Relaxed structures from a DFT study of an adatom of Se on free-standing monolayer 2H-WS2

They can include metastable forms and reference structures, such as a clean host or a free molecule. Learned potentials proposed many of the starting structures, and made any amorphous part.

A slab (S72SeW36, charge +2), relaxed in r2SCAN+rVV10:
109
Lattice="19.0199 0 0 -9.5099 16.4717 0 0 0 19" pbc="T T F"
S -0.005 1.845 6.911
S 3.178 1.836 6.905
S 6.337 1.828 6.921
S 9.509 1.833 6.921
S 12.68 1.827 6.922
S 15.841 1.826 6.92
S -1.584 4.574 6.923
S 1.581 4.572 6.924
S 4.756 4.582 6.92
S 7.928 4.573 6.92
S 11.089 4.571 6.92
S 14.262 4.579 6.922
S -3.176 7.317 6.922
S -0.001 7.326 6.924
S 3.174 7.319 6.923
S 6.334 7.318 6.923
S 9.507 7.322 6.922
S 12.682 7.316 6.922
S -4.756 10.068 6.923
S -1.581 10.063 6.924
S 1.581 10.063 6.925
S 4.754 10.071 6.926
S 7.926 10.061 6.923
S 11.088 10.059 6.919
S -6.328 12.8 6.911
S -3.175 12.809 6.924
S 0 12.815 6.924
S 3.174 12.808 6.926
S 6.334 12.807 6.929
S 9.498 12.809 6.919
S 7.918 15.548 6.92
S -7.934 15.551 6.947
S -4.747 15.56 6.906
S -1.578 15.554 6.92
S 1.58 15.552 6.923
S 4.751 15.559 6.924
W 3.192 0.014 8.468
W 9.51 0.008 8.486
W 18.991 0.032 8.479
W 1.595 2.731 8.483
W 7.918 2.741 8.484
W 11.1 2.741 8.485
W 17.423 2.739 8.484
W 4.751 2.754 8.481
W 14.262 2.753 8.485
W -3.165 5.485 8.486
W -0.001 5.501 8.486
W 3.164 5.485 8.485
W 6.347 5.486 8.485
W 9.509 5.496 8.485
W 12.668 5.483 8.485
W -4.756 8.242 8.486
W -1.596 8.229 8.487
W 1.593 8.23 8.488
W 4.754 8.244 8.488
W 7.916 8.229 8.487
W 11.101 8.229 8.485
W -3.162 10.975 8.486
W -0.001 10.99 8.488
W 3.161 10.975 8.489
W 6.347 10.974 8.491
W 9.507 10.985 8.485
W 12.669 10.973 8.484
W -4.761 13.741 8.484
W -1.593 13.723 8.486
W 1.592 13.721 8.489
W 4.753 13.736 8.491
W 7.916 13.721 8.494
W 11.107 13.683 8.478
W -3.164 16.463 8.482
W 3.159 16.467 8.487
W 6.342 16.466 8.485
S -0.003 1.839 10.049
S 3.178 1.823 10.049
S 6.335 1.827 10.043
S 9.508 1.834 10.049
S 12.681 1.828 10.049
S 15.841 1.827 10.05
S -1.583 4.572 10.047
S 1.582 4.566 10.046
S 4.755 4.578 10.048
S 7.928 4.572 10.049
S 14.262 4.579 10.048
S -0.001 7.324 10.05
S 9.509 7.322 10.049
S 12.682 7.316 10.048
S -4.757 10.069 10.047
S -6.333 12.804 10.049
S -3.179 12.812 10.047
S -7.937 15.544 9.999
S -4.759 15.567 10.049
S -1.582 15.555 10.049
S 11.089 4.571 10.05
S -3.176 7.316 10.05
S 3.174 7.316 10.051
S 6.335 7.316 10.051
S -1.582 10.063 10.05
S 1.579 10.062 10.052
S 4.753 10.068 10.054
S 7.929 10.06 10.052
S 11.089 10.059 10.05
S -0.003 12.816 10.052
S 3.172 12.809 10.054
S 6.333 12.807 10.055
S 9.509 12.807 10.055
S 1.579 15.554 10.051
S 4.751 15.563 10.053
S 7.923 15.558 10.055
Se -7.95 15.531 12.095

A slab (S72SeW36, charge +1, net moment 1 μB), relaxed in r2SCAN+rVV10:
109
Lattice="19.0199 0 0 -9.5099 16.4717 0 0 0 19" pbc="T T F"
S -0.007 1.842 6.906
S 3.176 1.841 6.906
S 6.342 1.828 6.92
S 9.51 1.829 6.92
S 12.679 1.83 6.92
S 15.846 1.829 6.919
S -1.586 4.579 6.918
S 1.585 4.574 6.922
S 4.756 4.58 6.918
S 7.927 4.575 6.919
S 11.094 4.572 6.918
S 14.262 4.576 6.919
S -3.17 7.319 6.92
S -0.002 7.323 6.92
S 3.171 7.323 6.92
S 6.339 7.319 6.92
S 9.508 7.319 6.919
S 12.681 7.319 6.919
S -4.754 10.064 6.921
S -1.583 10.067 6.923
S 1.584 10.065 6.924
S 4.752 10.067 6.923
S 7.923 10.063 6.92
S 11.094 10.061 6.916
S -6.328 12.803 6.91
S -3.169 12.81 6.925
S -0.001 12.812 6.925
S 3.171 12.812 6.925
S 6.337 12.809 6.924
S 9.497 12.803 6.911
S -7.927 15.553 6.943
S -4.749 15.555 6.912
S -1.58 15.556 6.921
S 1.585 15.553 6.923
S 4.75 15.557 6.921
S 7.917 15.555 6.913
W 3.194 0.024 8.473
W 9.512 0.001 8.486
W 12.677 0.001 8.486
W 18.994 0.025 8.473
W -1.586 2.748 8.48
W 1.585 2.735 8.479
W 4.754 2.748 8.48
W 7.924 2.745 8.483
W 11.095 2.744 8.484
W 14.264 2.746 8.483
W -0.001 5.493 8.483
W 3.171 5.492 8.483
W 6.341 5.489 8.483
W 9.512 5.489 8.483
W 12.676 5.489 8.483
W 15.848 5.489 8.483
W -4.754 8.235 8.483
W -1.588 8.236 8.485
W 1.585 8.234 8.486
W 4.756 8.236 8.485
W 7.923 8.234 8.483
W 11.094 8.232 8.481
W -3.169 10.979 8.487
W 0 10.982 8.488
W 3.168 10.981 8.488
W 6.339 10.978 8.486
W 9.511 10.978 8.481
W 12.677 10.978 8.481
W -4.758 13.728 8.485
W -1.587 13.728 8.488
W 1.585 13.725 8.489
W 4.755 13.729 8.487
W 7.926 13.728 8.486
W 11.095 13.684 8.472
W -3.167 16.467 8.482
W 6.337 16.468 8.483
S -0.005 1.835 10.047
S 3.174 1.834 10.047
S 6.34 1.829 10.045
S 9.509 1.832 10.048
S 12.68 1.832 10.048
S 15.848 1.83 10.045
S -1.585 4.577 10.045
S 1.585 4.569 10.042
S 4.755 4.577 10.046
S 7.926 4.575 10.047
S 11.094 4.573 10.048
S 14.262 4.576 10.047
S -3.172 7.318 10.048
S -0.002 7.32 10.049
S 3.171 7.32 10.049
S 6.34 7.318 10.048
S 9.509 7.319 10.046
S 12.68 7.319 10.046
S -4.758 10.064 10.047
S 7.927 10.063 10.047
S 11.094 10.06 10.046
S -6.338 12.804 10.049
S -3.173 12.811 10.05
S 6.341 12.809 10.049
S 9.508 12.805 10.049
S -7.926 15.536 9.99
S -4.756 15.561 10.048
S -1.583 15.559 10.05
S 4.753 15.559 10.05
S 7.924 15.561 10.048
S -1.585 10.066 10.051
S 1.584 10.063 10.051
S 4.753 10.065 10.051
S -0.002 12.812 10.052
S 3.171 12.812 10.052
S 1.585 15.556 10.051
Se -7.927 15.527 12.094

A slab (S72SeW36), relaxed in r2SCAN+rVV10:
109
Lattice="19.0199 0 0 -9.5099 16.4717 0 0 0 19" pbc="T T F"
S -0.002 1.842 6.909
S 3.173 1.843 6.909
S 6.341 1.83 6.922
S 9.511 1.83 6.923
S 12.68 1.83 6.923
S 15.85 1.83 6.922
S -1.585 4.579 6.922
S 1.585 4.577 6.925
S 4.756 4.58 6.922
S 7.926 4.576 6.923
S 11.095 4.575 6.923
S 14.265 4.576 6.923
S -3.168 7.321 6.925
S 0.001 7.322 6.926
S 3.17 7.322 6.926
S 6.339 7.321 6.925
S 9.51 7.32 6.923
S 12.681 7.32 6.923
S -4.751 10.063 6.922
S -1.583 10.065 6.926
S 1.586 10.066 6.928
S 4.754 10.065 6.926
S 7.922 10.063 6.922
S 11.095 10.065 6.921
S -6.33 12.803 6.909
S -3.167 12.81 6.925
S 0.002 12.81 6.926
S 3.17 12.81 6.926
S 6.338 12.81 6.925
S 9.501 12.803 6.909
S -7.924 15.556 6.938
S -4.743 15.552 6.909
S -1.58 15.555 6.922
S 1.586 15.555 6.925
S 4.751 15.555 6.923
S 7.913 15.552 6.909
W 3.198 0.016 8.47
W 9.511 0 8.486
W 12.68 0 8.487
W 18.993 0.016 8.47
W -1.582 2.748 8.482
W 1.586 2.741 8.481
W 4.753 2.748 8.482
W 7.926 2.745 8.485
W 11.095 2.745 8.486
W 14.265 2.745 8.485
W -3.17 5.49 8.487
W -0.001 5.491 8.487
W 3.172 5.491 8.487
W 6.341 5.49 8.486
W 9.51 5.49 8.486
W 12.68 5.49 8.486
W -4.755 8.235 8.486
W -1.584 8.236 8.489
W 1.586 8.235 8.49
W 4.755 8.236 8.489
W 7.926 8.235 8.486
W 11.095 8.235 8.484
W -6.335 10.981 8.482
W -3.169 10.979 8.487
W 0 10.981 8.49
W 3.171 10.981 8.49
W 6.34 10.979 8.487
W 9.506 10.981 8.482
W -4.758 13.728 8.481
W -1.583 13.726 8.487
W 1.585 13.726 8.489
W 4.754 13.727 8.488
W 7.929 13.728 8.481
W 11.095 13.694 8.47
W -3.168 16.467 8.482
W 6.339 16.468 8.482
S -0.002 1.828 10.045
S 3.173 1.828 10.045
S 6.339 1.829 10.044
S 9.51 1.831 10.049
S 12.681 1.831 10.049
S 15.852 1.829 10.045
S -1.585 4.575 10.049
S 1.586 4.571 10.047
S 4.756 4.575 10.049
S 7.926 4.574 10.048
S 11.095 4.575 10.048
S 14.265 4.574 10.049
S 6.341 7.32 10.05
S 9.511 7.321 10.048
S 12.679 7.321 10.048
S -4.755 10.065 10.048
S 7.926 10.065 10.049
S 11.095 10.067 10.044
S -6.342 12.81 10.045
S -3.174 12.813 10.047
S 6.344 12.813 10.047
S 9.514 12.81 10.045
S -7.925 15.556 9.994
S -4.755 15.559 10.045
S -1.585 15.557 10.049
S 4.755 15.557 10.049
S 7.926 15.559 10.045
S -3.17 7.32 10.05
S 0 7.319 10.052
S 3.171 7.319 10.052
S -1.585 10.066 10.052
S 1.585 10.066 10.053
S 4.756 10.066 10.052
S 0 12.811 10.052
S 3.171 12.812 10.052
S 1.585 15.557 10.05
Se -7.927 15.558 12.091

A slab (S72SeW36, charge +1, net moment 1 μB), relaxed in HSE06:
109
Lattice="18.9535 0 0 -9.4768 16.4142 0 0 0 19" pbc="T T F"
S -0.007 1.831 6.905
S 3.166 1.832 6.905
S 6.32 1.822 6.913
S 9.477 1.824 6.91
S 12.636 1.824 6.91
S 15.793 1.822 6.914
S -1.581 4.562 6.91
S 1.579 4.557 6.914
S 4.739 4.562 6.91
S 7.899 4.56 6.908
S 11.056 4.557 6.907
S 14.213 4.559 6.909
S -3.159 7.294 6.908
S -0.002 7.297 6.909
S 3.16 7.297 6.908
S 6.318 7.294 6.908
S 9.475 7.293 6.907
S 12.637 7.294 6.908
S -4.738 10.03 6.911
S -1.579 10.033 6.911
S 1.579 10.031 6.91
S 4.737 10.033 6.91
S 7.897 10.03 6.911
S 11.057 10.027 6.907
S -6.307 12.761 6.909
S -3.159 12.768 6.917
S -0.002 12.769 6.913
S 3.16 12.769 6.913
S 6.318 12.768 6.916
S 9.465 12.76 6.907
S -7.897 15.501 6.948
S -4.735 15.503 6.914
S -1.577 15.504 6.913
S 1.58 15.501 6.912
S 4.735 15.504 6.913
S 7.894 15.505 6.913
W 3.184 0.028 8.474
W 9.479 0.001 8.471
W 12.634 0.002 8.471
W 18.928 0.025 8.473
W -1.58 2.74 8.471
W 1.58 2.726 8.471
W 4.74 2.739 8.47
W 7.898 2.738 8.469
W 11.056 2.736 8.468
W 14.214 2.738 8.469
W -0.002 5.475 8.468
W 3.16 5.475 8.468
W 6.32 5.472 8.467
W 9.479 5.471 8.467
W 12.634 5.471 8.467
W 15.792 5.471 8.468
W -4.737 8.205 8.468
W -1.581 8.208 8.469
W 1.579 8.206 8.468
W 4.74 8.208 8.468
W 7.896 8.206 8.467
W 11.056 8.204 8.466
W -3.158 10.942 8.472
W 0.001 10.944 8.47
W 3.158 10.944 8.47
W 6.316 10.941 8.471
W 9.479 10.938 8.469
W 12.634 10.938 8.469
W 11.054 13.636 8.47
W -4.739 13.679 8.479
W -1.58 13.682 8.474
W 1.579 13.678 8.472
W 4.739 13.682 8.473
W 7.899 13.68 8.477
W -3.154 16.412 8.473
W 6.313 16.411 8.473
S -0.007 1.835 10.036
S 3.166 1.836 10.036
S 6.322 1.826 10.029
S 9.477 1.826 10.029
S 12.635 1.827 10.029
S 15.791 1.826 10.029
S -1.581 4.566 10.028
S 1.58 4.558 10.025
S 4.74 4.565 10.027
S 7.9 4.562 10.027
S 11.056 4.559 10.027
S 14.212 4.561 10.027
S -3.159 7.294 10.027
S -0.001 7.297 10.028
S 3.16 7.297 10.028
S 6.318 7.294 10.027
S 9.476 7.293 10.025
S 12.636 7.294 10.025
S -4.739 10.027 10.028
S -1.578 10.03 10.029
S 1.58 10.029 10.028
S 4.736 10.03 10.029
S 7.898 10.027 10.027
S 11.056 10.022 10.029
S -6.312 12.755 10.036
S -3.157 12.764 10.034
S 0 12.767 10.031
S 3.159 12.767 10.03
S 6.316 12.764 10.032
S 9.47 12.754 10.036
S -7.892 15.472 9.983
S -4.731 15.506 10.037
S -1.574 15.505 10.033
S 1.58 15.502 10.031
S 4.733 15.504 10.033
S 7.89 15.506 10.037
Se -7.884 15.43 12.095

A slab (S72SeW36), relaxed in HSE06:
109
Lattice="18.9535 0 0 -9.4768 16.4142 0 0 0 19" pbc="T T F"
S -0.001 1.834 6.908
S 3.161 1.834 6.908
S 6.318 1.824 6.917
S 9.478 1.823 6.916
S 12.636 1.824 6.917
S 15.796 1.824 6.917
S -1.579 4.563 6.917
S 1.58 4.561 6.92
S 4.739 4.563 6.917
S 7.898 4.56 6.916
S 11.057 4.559 6.916
S 14.216 4.56 6.917
S -3.158 7.296 6.918
S 0 7.296 6.919
S 3.158 7.296 6.919
S 6.317 7.295 6.918
S 9.477 7.295 6.916
S 12.636 7.295 6.916
S -4.736 10.029 6.917
S -1.579 10.031 6.919
S 1.579 10.031 6.92
S 4.737 10.03 6.919
S 7.894 10.028 6.916
S 11.056 10.031 6.916
S -6.31 12.76 6.908
S -3.158 12.767 6.92
S 0 12.766 6.919
S 3.158 12.766 6.919
S 6.316 12.765 6.919
S 9.468 12.759 6.908
S -7.897 15.502 6.937
S -4.729 15.499 6.908
S -1.576 15.501 6.917
S 1.58 15.501 6.918
S 4.736 15.501 6.917
S 7.887 15.498 6.908
W 3.184 0.015 8.466
W 9.478 0 8.476
W 12.636 0 8.476
W 18.928 0.014 8.466
W -1.577 2.739 8.474
W 1.58 2.732 8.474
W 4.737 2.739 8.473
W 7.898 2.736 8.474
W 11.057 2.736 8.475
W 14.216 2.736 8.475
W -3.159 5.472 8.476
W 0 5.472 8.477
W 3.16 5.472 8.477
W 6.319 5.471 8.475
W 9.477 5.471 8.474
W 12.636 5.472 8.475
W -4.738 8.207 8.476
W -1.579 8.208 8.478
W 1.579 8.207 8.478
W 4.738 8.207 8.477
W 7.897 8.206 8.475
W 11.056 8.207 8.474
W -6.315 10.943 8.473
W -3.159 10.942 8.477
W 0 10.943 8.478
W 3.159 10.943 8.478
W 6.317 10.941 8.476
W 9.472 10.942 8.473
W 11.056 13.648 8.466
W -4.742 13.68 8.474
W -1.578 13.679 8.477
W 1.579 13.678 8.478
W 4.737 13.679 8.477
W 7.9 13.679 8.474
W -3.157 16.411 8.473
W 6.317 16.411 8.474
S -0.002 1.824 10.033
S 3.163 1.824 10.033
S 6.318 1.824 10.031
S 9.477 1.825 10.033
S 12.637 1.825 10.033
S 15.796 1.824 10.031
S -1.58 4.56 10.034
S 1.58 4.557 10.033
S 4.74 4.56 10.034
S 7.898 4.559 10.033
S 11.057 4.56 10.033
S 14.215 4.559 10.033
S -3.16 7.295 10.034
S 0 7.295 10.036
S 3.159 7.295 10.036
S 6.319 7.294 10.034
S 9.478 7.295 10.033
S 12.635 7.295 10.033
S -4.739 10.03 10.034
S -1.58 10.032 10.036
S 1.579 10.031 10.036
S 4.738 10.03 10.036
S 7.897 10.029 10.034
S 11.056 10.031 10.031
S -6.32 12.764 10.033
S -3.162 12.769 10.033
S 0 12.767 10.036
S 3.159 12.767 10.036
S 6.32 12.767 10.033
S 9.477 12.763 10.033
S -7.897 15.502 9.989
S -4.737 15.505 10.033
S -1.578 15.503 10.034
S 1.58 15.503 10.035
S 4.738 15.503 10.034
S 7.896 15.504 10.033
Se -7.901 15.504 12.092

A slab (S72SeW36, charge +2), relaxed in HSE06:
109
Lattice="18.9535 0 0 -9.4768 16.4142 0 0 0 19" pbc="T T F"
S -0.011 1.828 6.908
S 3.163 1.84 6.908
S 6.326 1.821 6.916
S 9.476 1.821 6.919
S 12.636 1.827 6.919
S 15.795 1.821 6.922
S -1.582 4.566 6.92
S 1.581 4.556 6.923
S 4.735 4.56 6.919
S 7.9 4.564 6.918
S 11.061 4.555 6.917
S 14.211 4.557 6.92
S -3.155 7.292 6.921
S -0.006 7.294 6.921
S 3.158 7.301 6.92
S 6.321 7.292 6.918
S 9.473 7.29 6.918
S 12.638 7.296 6.92
S -4.741 10.026 6.921
S -1.58 10.035 6.924
S 1.582 10.028 6.922
S 4.732 10.028 6.92
S 7.896 10.032 6.92
S 11.061 10.023 6.916
S -6.309 12.766 6.919
S -3.155 12.763 6.926
S -0.005 12.764 6.924
S 3.158 12.771 6.921
S 6.32 12.764 6.923
S 9.463 12.755 6.91
S -7.892 15.497 6.947
S -4.734 15.494 6.918
S -1.576 15.505 6.921
S 1.583 15.498 6.921
S 4.73 15.501 6.92
S 7.889 15.507 6.909
W 3.186 0.033 8.474
W 12.634 0.006 8.481
W 18.931 0.013 8.469
W -1.577 2.744 8.478
W 1.571 2.722 8.478
W 4.748 2.73 8.476
W 7.898 2.742 8.477
W 11.052 2.733 8.479
W 14.218 2.733 8.48
W 0.002 5.468 8.48
W 3.158 5.481 8.479
W 6.313 5.468 8.478
W 9.485 5.466 8.478
W 12.634 5.475 8.48
W 15.788 5.468 8.481
W -4.732 8.202 8.481
W -1.581 8.213 8.483
W 1.572 8.202 8.481
W 4.746 8.202 8.48
W 7.896 8.211 8.478
W 11.051 8.201 8.478
W -6.318 10.944 8.478
W -3.166 10.938 8.485
W 0.006 10.939 8.483
W 3.158 10.95 8.481
W 6.308 10.936 8.48
W 9.485 10.936 8.477
W 11.041 13.636 8.475
W -4.731 13.674 8.489
W -1.58 13.686 8.484
W 1.574 13.675 8.482
W 4.742 13.677 8.481
W 7.903 13.69 8.479
W -3.161 16.411 8.478
W 0.008 16.411 8.48
W 6.311 16.406 8.479
S -0.008 1.82 10.041
S 3.163 1.835 10.041
S 6.325 1.822 10.038
S 9.474 1.823 10.038
S 12.635 1.828 10.041
S 15.797 1.821 10.036
S -1.581 4.564 10.04
S 1.582 4.552 10.036
S 4.736 4.557 10.035
S 7.899 4.563 10.037
S 11.06 4.556 10.041
S 14.21 4.557 10.041
S -3.157 7.291 10.042
S -0.005 7.292 10.042
S 3.159 7.299 10.04
S 6.322 7.291 10.04
S 9.473 7.291 10.038
S 12.635 7.296 10.039
S -4.745 10.025 10.042
S -1.579 10.034 10.043
S 1.583 10.027 10.042
S 4.733 10.028 10.041
S 7.898 10.032 10.036
S 11.06 10.023 10.04
S -6.318 12.763 10.046
S -3.153 12.762 10.046
S -0.004 12.765 10.043
S 3.159 12.771 10.042
S 6.323 12.765 10.037
S 9.467 12.756 10.042
S -7.875 15.488 9.995
S -4.737 15.505 10.045
S -1.578 15.509 10.041
S 1.583 15.5 10.042
S 4.732 15.501 10.041
S 7.897 15.51 10.042
Se -7.827 15.464 12.092

A slab (S72SeW36, charge -1, net moment 1 μB), relaxed in r2SCAN+rVV10:
109
Lattice="19.0199 0 0 -9.5099 16.4717 0 0 0 19" pbc="T T F"
S 7.925 15.557 6.807
S -0.001 1.824 6.859
S 3.171 1.83 6.861
S 6.341 1.829 6.863
S 9.511 1.829 6.863
S 12.681 1.83 6.862
S 15.852 1.824 6.859
S -1.584 4.57 6.864
S 1.584 4.575 6.862
S 4.756 4.575 6.862
S 7.926 4.575 6.863
S 11.097 4.575 6.863
S 14.268 4.574 6.863
S -3.169 7.32 6.865
S 0.001 7.32 6.865
S 3.17 7.321 6.864
S 6.341 7.321 6.863
S 9.511 7.321 6.863
S 12.682 7.321 6.864
S -4.754 10.066 6.865
S -1.584 10.066 6.865
S 1.586 10.066 6.865
S 4.755 10.068 6.863
S 7.926 10.066 6.861
S 11.096 10.068 6.862
S -6.344 12.814 6.864
S -3.169 12.811 6.864
S 0.002 12.811 6.865
S 3.175 12.814 6.864
S 6.345 12.816 6.859
S 9.506 12.815 6.859
S -7.93 15.558 6.858
S -4.755 15.555 6.862
S -1.584 15.555 6.864
S 1.587 15.555 6.863
S 4.761 15.558 6.859
W 3.171 0.003 8.423
W 6.34 -0.002 8.425
W 9.512 -0.001 8.426
W 12.681 0.002 8.424
W 1.589 2.744 8.423
W 4.755 2.745 8.424
W 7.926 2.745 8.425
W 11.097 2.745 8.425
W 14.263 2.744 8.424
W 17.436 2.737 8.424
W -3.167 5.488 8.426
W -0.001 5.488 8.426
W 3.169 5.49 8.425
W 6.341 5.491 8.425
W 9.511 5.491 8.425
W 12.683 5.49 8.426
W -4.754 8.236 8.427
W -1.584 8.235 8.427
W 1.586 8.236 8.427
W 4.755 8.237 8.425
W 7.926 8.237 8.424
W 11.096 8.237 8.425
W -6.34 10.983 8.426
W -3.169 10.981 8.427
W 0.001 10.981 8.427
W 3.172 10.983 8.426
W 6.343 10.979 8.424
W 9.508 10.98 8.423
W -4.757 13.726 8.426
W -1.584 13.726 8.427
W 1.588 13.726 8.427
W 4.762 13.73 8.424
W 11.089 13.73 8.423
W 7.926 13.765 8.417
W 6.373 16.452 8.417
W 9.478 16.452 8.416
S 0 1.819 9.987
S 3.17 1.829 9.986
S 6.34 1.83 9.987
S 9.512 1.83 9.988
S 12.682 1.829 9.987
S 15.852 1.819 9.987
S -1.584 4.566 9.988
S 1.584 4.572 9.988
S 4.756 4.574 9.987
S 7.926 4.575 9.987
S 11.096 4.574 9.988
S 14.268 4.572 9.989
S -3.169 7.319 9.989
S 0.001 7.319 9.989
S 3.171 7.32 9.988
S 6.342 7.321 9.988
S 9.51 7.322 9.988
S 12.681 7.321 9.988
S -4.755 10.067 9.989
S -1.584 10.066 9.989
S 1.587 10.067 9.989
S 4.758 10.069 9.989
S 7.926 10.068 9.986
S 11.094 10.069 9.988
S -6.347 12.816 9.987
S -3.171 12.812 9.989
S 0.002 12.812 9.989
S 3.178 12.815 9.988
S 6.35 12.818 9.988
S 9.502 12.818 9.987
S -7.934 15.561 9.987
S -4.758 15.556 9.988
S -1.584 15.556 9.988
S 1.589 15.556 9.989
S 4.766 15.561 9.988
S 7.926 15.557 10.024
Se 7.927 15.559 12.193

A slab (S72SeW36, charge -2), relaxed in r2SCAN+rVV10:
109
Lattice="19.0199 0 0 -9.5099 16.4717 0 0 0 19" pbc="T T F"
S 7.927 15.557 6.706
S -0.001 1.803 6.842
S 3.174 1.831 6.829
S 6.341 1.828 6.829
S 9.511 1.829 6.829
S 12.679 1.832 6.829
S 15.853 1.803 6.843
S -1.584 4.559 6.833
S 1.582 4.571 6.828
S 4.755 4.576 6.829
S 7.926 4.575 6.83
S 11.098 4.576 6.829
S 14.271 4.572 6.828
S -3.167 7.318 6.832
S 0 7.318 6.832
S 3.17 7.322 6.83
S 6.34 7.321 6.829
S 9.513 7.321 6.829
S 12.683 7.322 6.83
S -4.755 10.068 6.831
S -1.583 10.066 6.831
S 1.589 10.068 6.832
S 4.758 10.072 6.828
S 7.926 10.062 6.829
S 11.096 10.071 6.828
S -6.353 12.819 6.833
S -3.171 12.812 6.831
S 0.005 12.812 6.832
S 3.186 12.819 6.833
S 6.365 12.826 6.842
S 9.488 12.826 6.843
S -7.947 15.568 6.842
S -4.759 15.554 6.828
S -1.583 15.554 6.83
S 1.593 15.554 6.828
S 4.781 15.569 6.842
W 3.177 0.011 8.393
W 12.675 0.012 8.393
W 1.599 2.744 8.393
W 4.756 2.745 8.391
W 7.926 2.744 8.391
W 11.096 2.745 8.391
W 14.253 2.746 8.393
W 17.436 2.731 8.397
W -3.165 5.485 8.394
W -0.002 5.484 8.393
W 3.167 5.49 8.391
W 6.34 5.491 8.391
W 9.512 5.491 8.391
W 12.686 5.49 8.391
W -4.753 8.236 8.392
W -1.583 8.235 8.393
W 1.586 8.236 8.392
W 4.755 8.24 8.391
W 7.926 8.235 8.391
W 11.098 8.24 8.391
W -6.342 10.987 8.393
W -3.169 10.981 8.393
W 0.002 10.981 8.393
W 3.175 10.987 8.394
W 6.349 10.969 8.394
W 9.505 10.968 8.393
W -4.76 13.726 8.393
W -1.583 13.725 8.392
W 1.594 13.726 8.393
W 4.77 13.734 8.397
W 11.084 13.733 8.397
W 7.926 13.841 8.4
W 6.44 16.414 8.4
W 9.414 16.415 8.399
W -3.171 16.468 8.391
W 0.004 16.468 8.391
S 0.002 1.81 9.958
S 3.174 1.831 9.956
S 6.341 1.829 9.954
S 9.512 1.83 9.954
S 12.678 1.832 9.956
S 15.85 1.81 9.958
S -1.584 4.561 9.957
S 1.584 4.572 9.958
S 4.756 4.575 9.954
S 7.926 4.575 9.952
S 11.097 4.575 9.954
S 14.269 4.572 9.958
S -3.168 7.318 9.954
S 0.001 7.318 9.954
S 3.171 7.321 9.953
S 6.341 7.321 9.954
S 9.512 7.321 9.954
S 12.682 7.321 9.953
S -4.755 10.068 9.954
S -1.583 10.066 9.954
S 1.588 10.068 9.954
S 4.758 10.07 9.958
S 7.927 10.061 9.956
S 11.095 10.07 9.958
S -6.351 12.818 9.957
S -3.171 12.812 9.954
S 0.004 12.812 9.954
S 3.184 12.818 9.957
S 6.36 12.819 9.958
S 9.494 12.819 9.958
S -7.94 15.567 9.958
S -4.758 15.556 9.958
S -1.583 15.556 9.953
S 1.591 15.556 9.958
S 4.773 15.568 9.958
S 7.927 15.557 10.09
Se 7.927 15.556 12.294

A slab (S72SeW36, charge -2, net moment 2 μB), relaxed in r2SCAN+rVV10:
109
Lattice="19.0199 0 0 -9.5099 16.4717 0 0 0 19" pbc="T T F"
S 0 1.823 6.835
S 3.17 1.83 6.836
S 6.34 1.829 6.836
S 9.512 1.829 6.836
S 12.682 1.83 6.836
S 15.853 1.822 6.836
S -1.584 4.57 6.837
S 1.584 4.573 6.836
S 4.757 4.576 6.836
S 7.926 4.576 6.836
S 11.097 4.576 6.836
S 14.269 4.574 6.835
S -3.168 7.319 6.837
S 0.002 7.319 6.837
S 3.171 7.322 6.837
S 6.341 7.321 6.836
S 9.513 7.322 6.836
S 12.682 7.323 6.837
S -4.754 10.068 6.837
S -1.584 10.067 6.837
S 1.587 10.067 6.837
S 4.757 10.069 6.835
S 7.926 10.068 6.836
S 11.096 10.069 6.834
S -6.345 12.816 6.838
S -3.17 12.811 6.837
S 0.004 12.812 6.838
S 3.177 12.816 6.838
S 6.347 12.817 6.836
S 9.505 12.817 6.836
S -7.933 15.56 6.836
S -4.756 15.556 6.834
S -1.584 15.557 6.837
S 1.589 15.556 6.835
S 4.766 15.56 6.837
S 7.926 15.557 6.788
W 3.173 0.002 8.395
W 12.681 0.002 8.395
W 1.588 2.744 8.395
W 4.755 2.745 8.395
W 7.926 2.746 8.395
W 11.098 2.745 8.395
W 14.265 2.744 8.395
W 17.437 2.738 8.397
W -3.167 5.487 8.396
W 0 5.487 8.397
W 3.17 5.489 8.396
W 6.342 5.491 8.395
W 9.511 5.491 8.395
W 12.684 5.49 8.395
W -4.753 8.237 8.396
W -1.583 8.236 8.396
W 1.586 8.237 8.396
W 4.757 8.239 8.396
W 7.926 8.238 8.395
W 11.096 8.24 8.395
W -6.341 10.983 8.396
W -3.168 10.981 8.396
W 0.002 10.981 8.397
W 3.174 10.984 8.397
W 6.343 10.98 8.395
W 9.511 10.979 8.395
W -4.756 13.729 8.396
W -1.584 13.727 8.396
W 1.589 13.729 8.397
W 4.764 13.731 8.397
W 11.088 13.731 8.396
W 7.925 13.766 8.394
W -3.171 16.469 8.396
W 0.004 16.469 8.396
W 6.377 16.453 8.394
W 9.476 16.454 8.394
S 0.001 1.821 9.959
S 3.17 1.83 9.955
S 6.34 1.829 9.955
S 9.513 1.83 9.955
S 12.682 1.831 9.955
S 15.852 1.821 9.958
S -1.584 4.569 9.956
S 1.585 4.572 9.957
S 4.757 4.575 9.955
S 7.926 4.577 9.955
S 11.097 4.575 9.955
S 14.269 4.573 9.957
S -3.169 7.319 9.955
S 0.002 7.319 9.956
S 3.172 7.322 9.955
S 6.342 7.321 9.955
S 9.512 7.322 9.955
S 12.681 7.322 9.955
S -4.754 10.068 9.956
S -1.584 10.067 9.956
S 1.587 10.067 9.956
S 4.759 10.069 9.957
S 7.926 10.069 9.955
S 11.095 10.069 9.957
S -6.346 12.816 9.955
S -3.171 12.811 9.956
S 0.004 12.812 9.956
S 3.177 12.816 9.956
S 6.349 12.816 9.96
S 9.503 12.817 9.958
S -7.934 15.561 9.958
S -4.756 15.557 9.958
S -1.584 15.558 9.955
S 1.589 15.557 9.958
S 4.766 15.561 9.958
S 7.926 15.558 10.003
Se 7.928 15.558 12.212
